Relaxed structures from a DFT study of S substituting for Si at the coincidence interface of C54 TiSi2(001) with Ta-terminated WC-type TaN(0001)

They can include metastable forms and reference structures, such as a clean host or a free molecule. Learned potentials proposed many of the starting structures, and made any amorphous part.

A periodic cell (N57SSi83Ta76Ti42), relaxed in r2SCAN with the first 59 atoms held:
259
Lattice="11.873 4.1324 0 2.3153 12.3972 0 0.4343 0.3208 24.1686" pbc="T T T"
Si 9.677 5.184 0.043
Si 1.862 6.778 0.019
Si 11.534 9.243 0.044
Si 6.886 9.517 0.03
Si 9.254 13.651 0
Si 4.654 2.365 0.056
Si 4.646 5.151 0.074
Si 6.914 6.719 0.055
Si 11.966 6.687 0.053
Ti 7.105 4.066 0.214
Ti 4.449 7.797 0.209
Si 2.211 9.549 0.192
Ti 6.93 12.13 0.25
Si 11.642 14.684 0.176
Ti 2.358 3.856 0.275
Ti 9.185 8.05 0.252
Ti 11.47 12.011 0.262
Ti 2.332 12.211 0.251
Si 2.337 1.17 0.476
Si 9.191 10.695 0.472
N 4.454 2.196 20.539
N 1.575 2.393 20.547
N 8.96 4.377 20.502
N 6.085 4.59 20.497
N 3.201 4.788 20.518
N 10.556 6.762 20.51
N 7.686 6.989 20.485
N 4.837 7.207 20.481
N 1.982 7.398 20.511
N 12.201 9.172 20.499
N 9.325 9.377 20.541
N 6.466 9.595 20.469
N 3.54 9.807 20.475
N 8.063 11.978 20.526
N 5.159 12.203 20.525
N 12.563 14.166 20.527
N 9.671 14.342 20.477
N 14.159 16.542 20.509
N 10.945 11.767 20.552
Ta 7.452 3.585 21.884
Ta 4.952 8.907 21.865
Ta 6.556 11.261 21.943
Ta 8.157 13.649 21.947
Ta 4.6 3.892 22.011
Ta 1.677 4.059 21.974
Ta 11.893 5.793 21.985
Ta 8.993 6.063 21.969
Ta 6.201 6.26 21.992
Ta 3.402 6.442 21.974
Ta 10.73 8.451 21.969
Ta 7.803 8.623 21.984
Ta 2.095 9.028 22.011
Ta 12.369 10.837 21.98
Ta 3.634 11.432 21.972
Ta 11.091 13.462 21.982
Ta 12.641 15.888 22.016
Ta 2.965 1.464 22.104
Ta 9.436 11.041 22.095
Si 5.025 10.939 24.163
Ti 3.356 5.926 2.217
Ti 8.179 5.926 2.2
Si 8.247 3.187 2.308
Si 5.744 4.522 2.288
Si 10.534 4.508 2.309
Si 0.97 4.557 2.292
Si 5.789 7.33 2.28
Si 10.559 7.307 2.266
Si 3.29 8.667 2.299
Si 8.052 8.72 2.346
Ti 5.719 10.057 2.282
Si 12.854 11.481 2.321
Ti 8.128 14.203 2.313
Ti 1.021 1.827 2.396
Si 3.484 3.16 2.386
Ti 10.508 10.036 2.394
Si 3.421 11.456 2.379
Si 8.098 11.481 2.422
Si 5.759 12.794 2.427
Si 10.431 12.805 2.406
Ti 12.863 14.2 2.378
Si 8.111 4.55 4.439
Ti 5.76 5.924 4.436
Ti 10.54 5.927 4.427
Si 3.411 7.298 4.428
Si 8.151 7.31 4.374
Si 5.692 8.65 4.417
Si 1.004 0.398 4.477
Ti 3.411 1.808 4.525
Si 1.065 3.227 4.501
Si 5.831 3.211 4.479
Si 3.349 4.556 4.457
Si 10.471 8.633 4.489
Ti 3.348 10.043 4.466
Ti 8.11 10.054 4.494
Ti 12.874 10.059 4.46
Si 5.758 11.419 4.474
Si 10.507 11.452 4.494
Si 8.074 12.836 4.51
Si 12.835 12.804 4.48
Ti 10.473 14.228 4.491
Si 12.868 15.599 4.503
Si 9.257 6.648 6.451
Ti 6.937 7.982 6.531
Si 4.582 9.335 6.548
Si 2.158 2.493 6.648
Ti 4.572 3.857 6.623
Si 2.223 5.238 6.631
Si 6.967 5.26 6.586
Si 11.789 5.296 6.575
Si 4.507 6.574 6.59
Ti 2.182 7.969 6.588
Ti 11.679 7.984 6.637
Si 9.345 9.39 6.604
Si 11.655 10.723 6.59
Si 2.152 10.752 6.595
Si 6.901 10.765 6.584
Ti 4.559 12.138 6.57
Ti 9.302 12.144 6.613
Si 6.97 13.538 6.641
Si 11.701 13.495 6.577
Si 6.926 2.5 6.65
Ti 9.335 3.901 6.677
Si 6.927 9.39 8.636
Si 4.626 10.685 8.605
Si 2.31 1.082 8.707
Si 6.759 6.667 8.684
Ti 9.328 7.878 8.665
Si 2.234 9.383 8.678
Si 9.245 10.717 8.696
Ti 11.675 12.115 8.703
Ti 13.956 16.317 8.702
Si 4.583 2.468 8.794
Ti 7.057 3.896 8.846
S 9.345 5.214 8.776
Si 4.609 5.253 8.767
Si 2.102 6.598 8.768
Si 11.752 6.665 8.81
Ti 4.524 7.985 8.763
Si 11.676 9.414 8.762
Ti 6.957 12.125 8.779
Si 9.369 13.512 8.772
Si 11.671 14.736 8.759
Ti 2.2 3.87 8.858
Si 3.555 11.465 10.538
Si 8.031 8.61 10.583
Ti 8.039 5.975 10.723
Ti 1.209 1.796 10.815
Ti 10.29 9.925 10.826
Ti 5.76 10.057 10.813
Ti 13.062 14.291 10.82
Ti 3.283 5.73 10.856
Si 12.903 11.628 10.895
Si 10.42 12.594 10.9
Ti 8.239 14.383 10.866
Si 3.477 3.094 11
Si 5.76 4.652 11.003
Si 5.701 7.443 11.019
Si 5.802 12.698 11.029
Si 10.399 7.13 11.06
Si 3.417 8.566 11.069
Si 12.559 8.821 11.056
Si 8.066 11.553 11.09
Si 10.779 15.303 11.077
Si 11.083 4.477 11.187
Ta 7.829 8.653 13.138
Ta 3.644 11.479 13.113
Ta 2.994 1.503 13.241
Ta 4.597 3.87 13.247
Ta 6.195 6.233 13.239
Ta 12.362 10.757 13.237
Ta 11.029 13.475 13.231
Ta 7.386 3.673 13.266
Ta 1.792 4.05 13.277
Ta 11.953 5.817 13.298
Ta 9.116 6.052 13.256
Ta 10.756 8.444 13.269
Ta 4.944 8.869 13.287
Ta 2.021 9.027 13.265
Ta 9.482 11.069 13.269
Ta 6.539 11.257 13.299
Ta 12.576 15.778 13.283
Ta 3.339 6.508 13.374
Ta 8.149 13.586 13.364
N 1.593 2.399 14.74
N 8.941 4.372 14.732
N 6.072 4.595 14.746
N 10.585 6.778 14.749
N 7.715 6.986 14.685
N 12.242 9.134 14.742
N 9.333 9.375 14.692
N 6.45 9.587 14.709
N 3.545 9.815 14.701
N 10.951 11.766 14.722
N 5.153 12.203 14.701
N 12.547 14.139 14.736
N 9.665 14.377 14.735
N 14.147 16.531 14.699
N 4.472 2.196 14.751
N 3.225 4.81 14.763
N 4.855 7.202 14.757
N 1.927 7.409 14.766
N 8.058 11.947 14.768
Ta 7.83 8.647 16.139
Ta 3.666 11.473 16.139
Ta 2.968 1.462 16.175
Ta 7.467 3.643 16.168
Ta 4.587 3.857 16.183
Ta 1.714 4.07 16.183
Ta 11.961 5.814 16.174
Ta 9.084 6.04 16.16
Ta 6.213 6.261 16.165
Ta 3.33 6.471 16.191
Ta 10.707 8.427 16.17
Ta 4.944 8.869 16.16
Ta 2.058 9.082 16.171
Ta 12.32 10.818 16.176
Ta 9.44 11.03 16.176
Ta 6.553 11.252 16.169
Ta 11.05 13.424 16.17
Ta 8.168 13.642 16.189
Ta 12.658 15.822 16.167
N 4.464 2.188 17.635
N 1.589 2.403 17.634
N 8.967 4.369 17.614
N 6.087 4.586 17.619
N 3.208 4.798 17.634
N 10.582 6.762 17.621
N 7.707 6.985 17.609
N 4.83 7.199 17.615
N 1.944 7.413 17.628
N 12.203 9.152 17.627
N 9.323 9.372 17.619
N 6.446 9.59 17.606
N 3.555 9.813 17.605
N 10.938 11.759 17.627
N 8.058 11.974 17.628
N 5.165 12.2 17.618
N 12.55 14.154 17.622
N 9.67 14.367 17.623
N 14.161 16.545 17.615
Ta 4.943 8.868 19.045
Ta 2.964 1.465 19.098
Ta 7.467 3.639 19.058
Ta 4.584 3.855 19.082
Ta 1.704 4.073 19.084
Ta 11.956 5.817 19.079
Ta 9.082 6.038 19.065
Ta 6.203 6.254 19.06
Ta 3.329 6.465 19.075
Ta 10.699 8.432 19.076
Ta 7.826 8.654 19.058
Ta 2.06 9.082 19.072
Ta 12.322 10.82 19.08
Ta 9.443 11.037 19.096
Ta 6.556 11.259 19.066
Ta 3.669 11.477 19.062
Ta 11.055 13.423 19.076
Ta 8.168 13.641 19.076
Ta 12.663 15.82 19.074

A periodic cell (N57SSi83Ta76Ti42), relaxed in r2SCAN with the first 59 atoms held:
259
Lattice="11.873 4.1324 0 2.3153 12.3972 0 0.4343 0.3208 24.1686" pbc="T T T"
Si 9.677 5.184 0.043
Si 1.862 6.778 0.019
Si 11.534 9.243 0.044
Si 6.886 9.517 0.03
Si 9.254 13.651 0
Si 4.654 2.365 0.056
Si 4.646 5.151 0.074
Si 6.914 6.719 0.055
Si 11.966 6.687 0.053
Ti 7.105 4.066 0.214
Ti 4.449 7.797 0.209
Si 2.211 9.549 0.192
Ti 6.93 12.13 0.25
Si 11.642 14.684 0.176
Ti 2.358 3.856 0.275
Ti 9.185 8.05 0.252
Ti 11.47 12.011 0.262
Ti 2.332 12.211 0.251
Si 2.337 1.17 0.476
Si 9.191 10.695 0.472
N 4.454 2.196 20.539
N 1.575 2.393 20.547
N 8.96 4.377 20.502
N 6.085 4.59 20.497
N 3.201 4.788 20.518
N 10.556 6.762 20.51
N 7.686 6.989 20.485
N 4.837 7.207 20.481
N 1.982 7.398 20.511
N 12.201 9.172 20.499
N 9.325 9.377 20.541
N 6.466 9.595 20.469
N 3.54 9.807 20.475
N 8.063 11.978 20.526
N 5.159 12.203 20.525
N 12.563 14.166 20.527
N 9.671 14.342 20.477
N 14.159 16.542 20.509
N 10.945 11.767 20.552
Ta 7.452 3.585 21.884
Ta 4.952 8.907 21.865
Ta 6.556 11.261 21.943
Ta 8.157 13.649 21.947
Ta 4.6 3.892 22.011
Ta 1.677 4.059 21.974
Ta 11.893 5.793 21.985
Ta 8.993 6.063 21.969
Ta 6.201 6.26 21.992
Ta 3.402 6.442 21.974
Ta 10.73 8.451 21.969
Ta 7.803 8.623 21.984
Ta 2.095 9.028 22.011
Ta 12.369 10.837 21.98
Ta 3.634 11.432 21.972
Ta 11.091 13.462 21.982
Ta 12.641 15.888 22.016
Ta 2.965 1.464 22.104
Ta 9.436 11.041 22.095
Si 5.025 10.939 24.163
Ti 3.339 5.928 2.215
Ti 8.161 5.936 2.203
Si 8.224 3.189 2.297
Si 5.727 4.526 2.277
Si 10.52 4.512 2.306
Si 0.952 4.554 2.291
Si 5.772 7.336 2.288
Si 10.545 7.306 2.274
Si 3.272 8.667 2.297
Si 8.029 8.71 2.349
Ti 5.697 10.058 2.285
Si 12.836 11.472 2.321
Ti 8.105 14.203 2.308
Ti 1.005 1.825 2.397
Si 3.458 3.159 2.392
Ti 10.49 10.031 2.394
Si 3.395 11.458 2.393
Si 8.077 11.474 2.421
Si 5.741 12.789 2.428
Si 10.403 12.798 2.386
Ti 12.841 14.193 2.368
Si 8.042 4.561 4.403
Ti 5.692 5.931 4.43
Ti 10.47 5.928 4.437
Si 3.347 7.301 4.431
Si 8.111 7.311 4.409
Si 5.625 8.654 4.428
Si 0.943 0.406 4.49
Ti 3.345 1.807 4.526
Si 1.001 3.225 4.509
Si 5.756 3.215 4.465
Si 3.285 4.561 4.454
Si 10.41 8.634 4.488
Ti 3.291 10.041 4.474
Ti 8.043 10.055 4.491
Ti 12.808 10.061 4.468
Si 5.691 11.422 4.483
Si 10.444 11.45 4.487
Si 8.007 12.841 4.502
Si 12.78 12.799 4.463
Ti 10.41 14.229 4.458
Si 12.822 15.584 4.475
Si 9.208 6.602 6.544
Ti 6.865 7.997 6.544
Si 11.617 13.487 6.538
Si 6.856 2.488 6.599
Ti 4.502 3.869 6.615
Ti 9.258 3.893 6.555
Si 2.154 5.248 6.632
Si 6.909 5.271 6.569
Si 11.68 5.289 6.596
Si 4.437 6.6 6.583
Ti 2.108 7.984 6.587
Ti 11.62 8.006 6.642
Si 4.518 9.366 6.58
Si 9.272 9.396 6.585
Si 11.58 10.749 6.602
Si 6.826 10.761 6.591
Ti 4.481 12.136 6.589
Ti 9.225 12.148 6.6
Si 6.882 13.528 6.643
Si 13.943 14.873 6.605
Si 2.085 2.496 6.653
Si 11.594 14.832 8.564
Si 2.192 1.094 8.72
Si 4.463 5.295 8.74
Si 9.323 5.322 8.683
Si 1.981 6.636 8.747
Si 6.753 6.628 8.687
Ti 9.246 7.978 8.666
Si 2.114 9.391 8.741
Si 6.812 9.388 8.652
Si 4.431 10.716 8.683
Si 9.136 10.737 8.694
Ti 11.552 12.169 8.72
Si 9.219 13.505 8.731
Ti 13.891 16.292 8.721
Si 4.453 2.466 8.788
Ti 6.816 3.91 8.758
Si 11.568 6.616 8.816
Ti 4.421 7.997 8.766
Si 11.579 9.437 8.767
Ti 6.817 12.114 8.781
Ti 2.071 3.879 8.864
Si 7.91 8.555 10.593
Si 3.269 11.434 10.673
Ti 1.102 1.772 10.832
S 8.03 3.319 10.771
Ti 3.088 5.746 10.843
Ti 7.942 5.839 10.793
Ti 10.193 9.934 10.825
Ti 5.674 10.038 10.83
Ti 12.634 14.351 10.807
Ti 8.183 14.475 10.83
Si 12.776 11.656 10.887
Si 3.385 3.093 11.007
Si 5.523 4.744 10.951
Si 10.211 7.214 11.025
Si 5.566 7.4 11.028
Si 3.335 8.55 11.043
Si 5.607 12.623 11.047
Si 10.344 12.58 11.004
Si 10.661 4.684 11.116
Si 12.452 8.802 11.065
Si 8.004 11.653 11.097
Ta 7.835 8.639 13.144
Ta 3.016 1.513 13.243
Ta 7.48 3.629 13.192
Ta 4.618 3.849 13.233
Ta 6.222 6.215 13.237
Ta 2.035 9.047 13.236
Ta 12.368 10.736 13.227
Ta 3.718 11.495 13.175
Ta 1.788 4.05 13.267
Ta 11.97 5.816 13.313
Ta 9.145 6.035 13.265
Ta 10.757 8.43 13.268
Ta 4.944 8.862 13.289
Ta 9.473 11.039 13.277
Ta 6.55 11.249 13.302
Ta 11.075 13.431 13.299
Ta 8.21 13.58 13.331
Ta 12.685 15.803 13.33
Ta 3.372 6.5 13.357
N 4.505 2.185 14.738
N 1.617 2.401 14.745
N 8.979 4.362 14.736
N 6.122 4.566 14.709
N 3.246 4.802 14.746
N 7.729 6.972 14.689
N 1.948 7.406 14.743
N 12.254 9.126 14.74
N 9.343 9.361 14.7
N 6.465 9.577 14.71
N 3.565 9.81 14.712
N 10.967 11.744 14.732
N 5.186 12.209 14.72
N 9.693 14.37 14.741
N 14.193 16.54 14.738
N 10.604 6.771 14.756
N 4.876 7.194 14.752
N 8.075 11.944 14.766
N 12.575 14.139 14.754
Ta 7.841 8.638 16.143
Ta 2.992 1.463 16.177
Ta 7.488 3.635 16.16
Ta 4.61 3.851 16.17
Ta 1.733 4.067 16.179
Ta 11.983 5.814 16.184
Ta 9.1 6.032 16.165
Ta 6.23 6.249 16.157
Ta 3.346 6.465 16.181
Ta 10.719 8.422 16.173
Ta 4.96 8.861 16.161
Ta 2.077 9.075 16.169
Ta 12.336 10.81 16.173
Ta 9.455 11.024 16.18
Ta 6.572 11.248 16.173
Ta 3.689 11.472 16.158
Ta 11.068 13.417 16.181
Ta 8.188 13.637 16.183
Ta 12.68 15.818 16.182
N 4.48 2.187 17.632
N 1.605 2.404 17.637
N 8.978 4.365 17.617
N 6.101 4.579 17.612
N 3.222 4.795 17.628
N 10.594 6.759 17.625
N 7.716 6.978 17.61
N 4.841 7.192 17.612
N 1.957 7.408 17.624
N 12.215 9.148 17.626
N 9.332 9.367 17.621
N 6.457 9.585 17.608
N 3.567 9.807 17.609
N 10.949 11.753 17.63
N 8.07 11.971 17.629
N 5.18 12.2 17.624
N 12.564 14.149 17.628
N 9.682 14.364 17.623
N 14.176 16.544 17.626
Ta 4.949 8.864 19.046
Ta 2.973 1.465 19.099
Ta 7.474 3.637 19.056
Ta 4.591 3.853 19.078
Ta 1.712 4.072 19.083
Ta 11.964 5.817 19.082
Ta 9.088 6.035 19.066
Ta 6.209 6.25 19.057
Ta 3.335 6.462 19.072
Ta 10.706 8.43 19.076
Ta 7.832 8.651 19.059
Ta 2.067 9.079 19.073
Ta 12.329 10.818 19.079
Ta 9.449 11.035 19.097
Ta 6.563 11.257 19.067
Ta 3.677 11.475 19.067
Ta 11.061 13.421 19.079
Ta 8.175 13.64 19.075
Ta 12.669 15.819 19.078

A periodic cell (N57SSi83Ta76Ti42), relaxed in r2SCAN with the first 59 atoms held:
259
Lattice="11.873 4.1324 0 2.3153 12.3972 0 0.4343 0.3208 24.1686" pbc="T T T"
Si 9.677 5.184 0.043
Si 1.862 6.778 0.019
Si 11.534 9.243 0.044
Si 6.886 9.517 0.03
Si 9.254 13.651 0
Si 4.654 2.365 0.056
Si 4.646 5.151 0.074
Si 6.914 6.719 0.055
Si 11.966 6.687 0.053
Ti 7.105 4.066 0.214
Ti 4.449 7.797 0.209
Si 2.211 9.549 0.192
Ti 6.93 12.13 0.25
Si 11.642 14.684 0.176
Ti 2.358 3.856 0.275
Ti 9.185 8.05 0.252
Ti 11.47 12.011 0.262
Ti 2.332 12.211 0.251
Si 2.337 1.17 0.476
Si 9.191 10.695 0.472
N 4.454 2.196 20.539
N 1.575 2.393 20.547
N 8.96 4.377 20.502
N 6.085 4.59 20.497
N 3.201 4.788 20.518
N 10.556 6.762 20.51
N 7.686 6.989 20.485
N 4.837 7.207 20.481
N 1.982 7.398 20.511
N 12.201 9.172 20.499
N 9.325 9.377 20.541
N 6.466 9.595 20.469
N 3.54 9.807 20.475
N 8.063 11.978 20.526
N 5.159 12.203 20.525
N 12.563 14.166 20.527
N 9.671 14.342 20.477
N 14.159 16.542 20.509
N 10.945 11.767 20.552
Ta 7.452 3.585 21.884
Ta 4.952 8.907 21.865
Ta 6.556 11.261 21.943
Ta 8.157 13.649 21.947
Ta 4.6 3.892 22.011
Ta 1.677 4.059 21.974
Ta 11.893 5.793 21.985
Ta 8.993 6.063 21.969
Ta 6.201 6.26 21.992
Ta 3.402 6.442 21.974
Ta 10.73 8.451 21.969
Ta 7.803 8.623 21.984
Ta 2.095 9.028 22.011
Ta 12.369 10.837 21.98
Ta 3.634 11.432 21.972
Ta 11.091 13.462 21.982
Ta 12.641 15.888 22.016
Ta 2.965 1.464 22.104
Ta 9.436 11.041 22.095
Si 5.025 10.939 24.163
Ti 3.361 5.925 2.218
Ti 8.182 5.931 2.21
Si 8.25 3.186 2.306
Si 5.75 4.525 2.288
Si 10.541 4.509 2.31
Si 0.976 4.554 2.286
Si 5.798 7.331 2.285
Si 10.567 7.298 2.258
Si 3.296 8.666 2.298
Ti 5.726 10.058 2.286
Si 12.86 11.485 2.321
Ti 8.133 14.2 2.316
Ti 1.026 1.827 2.395
Si 3.488 3.158 2.387
Si 8.059 8.704 2.363
Ti 10.515 10.04 2.386
Si 3.424 11.458 2.38
Si 8.103 11.48 2.424
Si 5.762 12.798 2.427
Si 10.436 12.806 2.408
Ti 12.868 14.197 2.372
Si 8.125 4.552 4.431
Ti 5.777 5.924 4.442
Ti 10.543 5.926 4.436
Si 3.428 7.295 4.428
Si 8.199 7.3 4.427
Si 5.706 8.647 4.427
Si 10.515 8.614 4.439
Si 1.014 0.403 4.481
Ti 3.427 1.804 4.533
Si 1.078 3.221 4.499
Si 5.837 3.211 4.474
Si 3.368 4.554 4.457
Ti 3.368 10.037 4.464
Ti 8.119 10.057 4.495
Ti 12.891 10.058 4.451
Si 5.766 11.43 4.475
Si 10.522 11.454 4.497
Si 8.086 12.833 4.523
Si 12.844 12.807 4.482
Ti 10.492 14.224 4.491
Si 12.889 15.59 4.481
Si 9.381 9.305 6.501
Si 2.169 2.496 6.649
Si 6.932 2.511 6.629
Ti 4.588 3.857 6.625
Ti 9.356 3.867 6.609
Si 2.248 5.238 6.627
Si 7.005 5.243 6.606
Si 11.763 5.288 6.58
Si 9.288 6.544 6.58
Si 4.532 6.58 6.594
Ti 2.204 7.97 6.583
Ti 6.954 7.991 6.552
Ti 11.689 7.995 6.621
Si 4.598 9.35 6.57
Si 2.159 10.734 6.575
Si 6.855 10.738 6.575
Si 11.706 10.722 6.561
Ti 4.559 12.135 6.582
Si 11.716 13.511 6.598
Ti 9.32 12.132 6.655
Si 6.983 13.529 6.66
S 9.237 10.727 8.617
Si 2.304 1.089 8.714
Si 6.865 6.626 8.685
Ti 9.336 8.01 8.662
Si 2.233 9.388 8.673
Si 6.875 9.358 8.659
Si 4.58 10.711 8.657
Ti 11.613 12.091 8.696
Ti 14.038 16.286 8.677
Si 4.57 2.471 8.802
Ti 7.002 3.886 8.85
Si 9.392 5.232 8.792
Si 4.621 5.271 8.772
Si 2.117 6.617 8.755
Si 11.668 6.612 8.785
Ti 4.531 7.981 8.768
Si 11.788 9.373 8.764
Ti 7.033 12.084 8.791
Si 9.411 13.638 8.784
Si 11.692 14.853 8.75
Ti 2.188 3.863 8.865
Si 8.012 8.58 10.617
Si 3.468 11.496 10.605
Ti 10.256 9.992 10.713
Ti 1.17 1.787 10.809
Ti 8.005 5.973 10.8
Ti 5.782 10.074 10.831
Ti 13.039 14.291 10.814
Ti 3.256 5.736 10.852
Si 12.891 11.633 10.877
Si 10.427 12.644 10.914
Ti 8.235 14.421 10.876
Si 3.457 3.086 11.007
Si 8.498 3.106 11.03
Si 10.776 4.634 11.025
Si 5.721 4.661 11.013
Si 10.344 7.186 11.009
Si 5.707 7.452 11.028
Si 5.717 12.69 11.01
Si 3.411 8.558 11.064
Si 12.51 8.842 11.075
Si 8.013 11.723 11.2
Ta 3.661 11.474 13.141
Ta 2.98 1.508 13.243
Ta 6.181 6.231 13.248
Ta 7.808 8.65 13.157
Ta 12.344 10.768 13.226
Ta 11.026 13.496 13.229
Ta 7.374 3.672 13.268
Ta 4.582 3.868 13.251
Ta 1.774 4.051 13.269
Ta 11.931 5.806 13.277
Ta 9.112 6.065 13.261
Ta 10.74 8.451 13.254
Ta 4.936 8.869 13.291
Ta 2.02 9.041 13.261
Ta 9.483 11.063 13.259
Ta 6.523 11.26 13.32
Ta 12.592 15.801 13.254
Ta 3.329 6.512 13.372
Ta 8.147 13.587 13.365
N 1.583 2.401 14.733
N 8.939 4.373 14.723
N 6.065 4.595 14.75
N 10.581 6.785 14.74
N 7.706 6.985 14.694
N 12.233 9.137 14.73
N 9.324 9.377 14.693
N 6.443 9.587 14.72
N 3.541 9.815 14.71
N 10.944 11.773 14.716
N 5.147 12.21 14.716
N 12.545 14.151 14.727
N 9.659 14.382 14.739
N 14.145 16.536 14.695
N 4.465 2.198 14.753
N 3.213 4.812 14.76
N 4.844 7.204 14.762
N 1.92 7.414 14.759
N 8.055 11.951 14.77
Ta 7.825 8.649 16.145
Ta 3.661 11.476 16.145
Ta 2.963 1.466 16.177
Ta 7.464 3.645 16.167
Ta 4.581 3.859 16.184
Ta 1.706 4.072 16.179
Ta 11.957 5.818 16.167
Ta 9.081 6.042 16.159
Ta 6.207 6.262 16.168
Ta 3.322 6.473 16.19
Ta 10.702 8.431 16.165
Ta 4.938 8.87 16.165
Ta 2.052 9.085 16.168
Ta 12.314 10.821 16.171
Ta 9.437 11.034 16.174
Ta 6.55 11.255 16.177
Ta 11.046 13.428 16.167
Ta 8.164 13.645 16.192
Ta 12.654 15.826 16.161
N 4.461 2.191 17.636
N 1.585 2.406 17.632
N 8.965 4.37 17.612
N 6.083 4.586 17.62
N 3.203 4.799 17.632
N 10.58 6.764 17.618
N 7.704 6.985 17.611
N 4.825 7.199 17.617
N 1.94 7.415 17.626
N 12.199 9.154 17.624
N 9.321 9.374 17.618
N 6.443 9.591 17.61
N 3.551 9.814 17.607
N 10.935 11.762 17.625
N 8.056 11.976 17.63
N 5.162 12.203 17.621
N 12.547 14.157 17.619
N 9.668 14.369 17.623
N 14.157 16.548 17.613
Ta 4.941 8.869 19.047
Ta 2.962 1.467 19.099
Ta 7.466 3.64 19.057
Ta 4.582 3.856 19.082
Ta 1.702 4.074 19.083
Ta 11.954 5.819 19.077
Ta 9.081 6.038 19.064
Ta 6.202 6.254 19.06
Ta 3.326 6.466 19.075
Ta 10.698 8.433 19.074
Ta 7.825 8.655 19.059
Ta 2.057 9.083 19.072
Ta 12.32 10.821 19.078
Ta 9.442 11.038 19.095
Ta 6.555 11.26 19.068
Ta 3.667 11.478 19.063
Ta 11.053 13.424 19.075
Ta 8.167 13.643 19.077
Ta 12.661 15.822 19.072
